Relaxed structures: Fm-3m BaSe(100) on I4/mmm CaO2(001)

1 cell of BaSe(100) on 2 of CaO2(001), with [01-1] along [110]; the film is strained by −0.9% and −0.9% in the plane and +0.6% along its normal. The learned potential PET-MAD placed the film on the substrate, for up to three pairs of terminations. DFT then relaxed up to 6 Å on each side of the interface, with the rest of the substrate held and the rest of the film rigid, and the same atoms of each slab alone.

The interface (6 Ba, 12 Ca, 24 O and 6 Se atoms), relaxed in r2SCAN+rVV10:
48
Lattice="3.2731 3.2731 0 -3.2731 3.2731 0 0 0 50.4" pbc="T T F"
O -0.003 3.264 6.52
O -0.002 6.537 6.52
Ca -1.639 4.902 7.342
Ca 1.634 4.902 7.342
O 0 3.267 8.029
O 0 6.54 8.029
O 1.622 1.641 9.882
O 1.622 4.914 9.882
Ca -0.01 3.274 10.643
Ca 3.264 3.274 10.643
O -1.637 1.637 11.379
O 1.637 1.637 11.379
O 0 0 13.193
O 0 3.273 13.193
Ca -1.637 1.637 13.944
Ca 1.637 1.637 13.944
O 0 0 14.696
O 0 3.273 14.696
O -1.637 1.637 16.509
O 1.637 1.637 16.509
Ca 0 0 17.261
Ca 0 3.273 17.261
O -1.637 1.637 18.013
O 1.637 1.637 18.013
O 0 0 19.826
O 0 3.273 19.826
Ca -1.617 1.623 20.54
Ca -1.615 4.894 20.624
O -3.231 3.242 21.309
O 0.035 3.25 21.325
O 1.469 1.789 23.24
O 1.558 4.946 23.317
Ca 3.221 3.313 23.607
Ca 0.014 3.267 24.414
O -1.587 4.889 24.728
O -1.539 1.555 24.814
Ba 3.17 3.369 27.325
Se -0.103 3.368 27.447
Se 3.168 3.371 30.629
Ba -0.105 3.371 30.668
Se -0.106 3.373 33.971
Ba 3.167 3.373 33.971
Ba -0.106 3.373 37.295
Se 3.167 3.373 37.295
Ba -0.103 0.103 40.623
Se -0.104 3.376 40.618
Se -0.102 0.103 43.886
Ba -0.104 3.375 43.866

The strained slab of Fm-3m BaSe(100) alone (6 Ba and 6 Se atoms), relaxed in r2SCAN+rVV10:
12
Lattice="3.2731 3.2731 0 -3.2731 3.2731 0 0 0 30.24" pbc="T T F"
Ba -0.11 0.112 6.888
Se -0.109 3.386 6.867
Se -0.112 0.112 10.135
Ba -0.112 3.385 10.13
Se -0.113 3.383 13.458
Ba 3.16 3.383 13.458
Ba -0.113 3.383 16.781
Se 3.16 3.383 16.781
Ba -0.11 0.113 20.109
Se -0.11 3.386 20.105
Se -0.109 0.113 23.373
Ba -0.11 3.385 23.352
